Relaxed structures: P63/mmc TaS2(0001) on Fm-3m SrSe(100)

12 cells of TaS2(0001) on 6 of SrSe(100), with [11-20] along [01-3]; the film is strained by +4.6% and −2.3% in the plane and −0.6% along its normal. The learned potential PET-MAD placed the film on the substrate, for up to three pairs of terminations. DFT then relaxed up to 6 Å on each side of the interface, with the rest of the substrate held and the rest of the film rigid, and the same atoms of each slab alone.

The interface (48 S, 36 Se, 36 Sr and 24 Ta atoms), relaxed in r2SCAN+rVV10:
144
Lattice="4.4203 8.8405 0 -8.8405 8.8405 0 0 0 40.96" pbc="T T F"
Se 0.001 0.004 6.558
Sr -2.209 2.214 6.639
Se -4.42 4.425 6.558
Se 0.001 4.424 6.558
Sr -6.629 6.634 6.639
Sr -2.209 6.634 6.639
Sr 2.212 6.634 6.639
Se -4.42 8.845 6.558
Se 0.001 8.845 6.558
Sr -6.629 11.054 6.639
Sr -2.209 11.054 6.639
Se -4.42 13.265 6.558
Se -2.21 2.214 9.702
Sr -4.415 4.425 9.677
Sr 0.005 4.425 9.677
Se -6.63 6.634 9.702
Se -2.21 6.634 9.702
Se 2.211 6.634 9.702
Sr -8.835 8.845 9.677
Sr -4.415 8.845 9.677
Sr 0.005 8.845 9.677
Se -6.63 11.054 9.702
Se -2.21 11.054 9.702
Sr -4.415 13.266 9.677
Se 0 0 12.813
Sr -2.21 2.21 12.813
Se -4.42 4.42 12.813
Se 0 4.42 12.813
Sr -6.63 6.63 12.813
Sr -2.21 6.63 12.813
Sr 2.21 6.63 12.813
Se -4.42 8.84 12.813
Se 0 8.841 12.813
Sr -6.63 11.051 12.813
Sr -2.21 11.051 12.813
Se -4.42 13.261 12.813
Sr 0 0 15.938
Se -2.21 2.21 15.938
Sr -4.42 4.42 15.938
Sr 0 4.42 15.938
Se -6.63 6.63 15.938
Se -2.21 6.63 15.938
Se 2.21 6.63 15.938
Sr -4.42 8.84 15.938
Sr 0 8.841 15.938
Se -6.63 11.051 15.938
Se -2.21 11.051 15.938
Sr -4.42 13.261 15.938
Sr -2.202 2.206 19.062
Se -0.003 4.422 19.084
Sr -6.633 6.638 19.058
Sr -2.208 6.633 19.069
Sr 2.204 6.633 19.063
Se -4.421 8.841 19.077
Se -0.002 8.845 19.066
Se 4.416 8.835 19.086
Sr -6.644 11.044 19.066
Sr -2.212 11.045 19.051
Se -4.422 13.258 19.051
Se -0.003 13.259 19.056
Se -2.196 2.208 22.108
Se -2.208 6.643 22.119
Se 2.195 6.626 22.11
Se -6.652 11.044 22.108
Se -2.216 11.059 22.117
Se -2.211 15.448 22.106
Sr -4.406 4.43 22.204
Sr 0.008 8.833 22.242
Sr -4.443 13.258 22.185
Sr -0.006 4.426 22.325
Sr -4.436 8.831 22.274
Sr 4.416 8.833 22.333
S 0.083 1.779 25.303
S -1.756 4.707 25.28
S 1.564 4.71 25.286
S -6.918 7.702 25.328
S -3.612 7.694 25.307
S -0.283 7.686 25.294
S 3.039 7.699 25.314
S -5.42 10.617 25.326
S 1.174 10.615 25.325
S -3.962 13.565 25.307
S -0.662 13.561 25.305
S -2.124 10.619 25.357
Ta -3.444 5.726 26.836
Ta -0.137 5.717 26.828
Ta -5.668 14.581 26.84
Ta -1.611 2.767 26.852
Ta -8.604 8.67 26.881
Ta -5.3 8.675 26.881
Ta -1.978 8.675 26.863
Ta 1.338 8.674 26.865
Ta -7.131 11.604 26.853
Ta -3.813 11.605 26.878
Ta -0.493 11.603 26.878
Ta -2.352 14.593 26.854
S 0.08 1.792 28.394
S -1.762 4.732 28.364
S 1.553 4.73 28.363
S -6.919 7.678 28.42
S -3.597 7.665 28.389
S -0.286 7.66 28.377
S 3.023 7.672 28.399
S -5.449 10.63 28.412
S -2.125 10.619 28.428
S 1.196 10.619 28.413
S -3.975 13.581 28.373
S -0.657 13.582 28.37
S -3.522 3.64 31.331
S -0.207 3.64 31.331
S -5.364 6.587 31.331
S -2.049 6.587 31.331
S 1.266 6.587 31.331
S -7.206 9.534 31.331
S -3.891 9.534 31.331
S -0.576 9.534 31.331
S 2.74 9.534 31.331
S -5.733 12.48 31.331
S -2.417 12.48 31.331
S -4.259 15.427 31.331
Ta -1.828 2.645 32.863
Ta -3.67 5.592 32.863
Ta -0.354 5.592 32.863
Ta -5.511 8.539 32.863
Ta -2.196 8.539 32.863
Ta 1.119 8.539 32.863
Ta -7.353 11.485 32.863
Ta -4.038 11.485 32.863
Ta -0.723 11.485 32.863
Ta -5.88 14.432 32.863
Ta -2.565 14.432 32.863
Ta -4.406 17.379 32.863
S -3.524 3.639 34.409
S -0.209 3.639 34.409
S -5.366 6.586 34.409
S -2.051 6.586 34.409
S 1.264 6.586 34.409
S -7.208 9.533 34.409
S -3.893 9.533 34.409
S -0.577 9.533 34.409
S 2.738 9.533 34.409
S -5.734 12.48 34.409
S -2.419 12.48 34.409
S -4.261 15.427 34.409

The strained slab of P63/mmc TaS2(0001) alone (48 S and 24 Ta atoms), relaxed in r2SCAN+rVV10:
72
Lattice="4.4203 8.8405 0 -8.8405 8.8405 0 0 0 22.4" pbc="T T F"
S 0.047 1.748 6.638
S -1.795 4.695 6.637
S 1.521 4.695 6.637
S -6.952 7.642 6.638
S -3.637 7.642 6.637
S -0.321 7.642 6.638
S 2.994 7.641 6.637
S -5.479 10.588 6.638
S -2.163 10.588 6.638
S 1.152 10.588 6.638
S -4.005 13.535 6.638
S -0.69 13.535 6.637
Ta -1.643 2.743 8.182
Ta -3.485 5.689 8.182
Ta -0.17 5.688 8.182
Ta -5.326 8.635 8.182
Ta -2.012 8.635 8.182
Ta 1.305 8.636 8.182
Ta -7.169 11.583 8.182
Ta -3.853 11.583 8.182
Ta -0.538 11.584 8.182
Ta -5.695 14.529 8.182
Ta -2.379 14.53 8.182
Ta -4.221 17.477 8.182
S 0.046 1.751 9.718
S -1.795 4.698 9.718
S 1.52 4.698 9.718
S -6.952 7.645 9.718
S -3.637 7.645 9.718
S -0.321 7.645 9.717
S 2.994 7.645 9.718
S -5.479 10.592 9.717
S -2.163 10.592 9.717
S 1.152 10.592 9.717
S -4.005 13.539 9.717
S -0.69 13.539 9.718
S -3.514 3.654 12.667
S -0.198 3.654 12.667
S -5.355 6.601 12.667
S -2.04 6.601 12.667
S 1.275 6.601 12.667
S -7.197 9.548 12.667
S -3.882 9.548 12.667
S -0.567 9.548 12.667
S 2.748 9.548 12.667
S -5.724 12.495 12.667
S -2.408 12.495 12.667
S -4.25 15.442 12.667
Ta -1.819 2.659 14.199
Ta -3.661 5.606 14.199
Ta -0.346 5.606 14.199
Ta -5.503 8.553 14.199
Ta -2.187 8.553 14.199
Ta 1.128 8.553 14.199
Ta -7.344 11.5 14.199
Ta -4.029 11.5 14.199
Ta -0.714 11.5 14.199
Ta -5.871 14.447 14.199
Ta -2.556 14.447 14.199
Ta -4.397 17.393 14.199
S -3.515 3.654 15.745
S -0.2 3.654 15.745
S -5.357 6.601 15.745
S -2.042 6.601 15.745
S 1.273 6.601 15.745
S -7.199 9.547 15.745
S -3.884 9.547 15.745
S -0.568 9.547 15.745
S 2.747 9.547 15.745
S -5.725 12.494 15.745
S -2.41 12.494 15.745
S -4.252 15.441 15.745
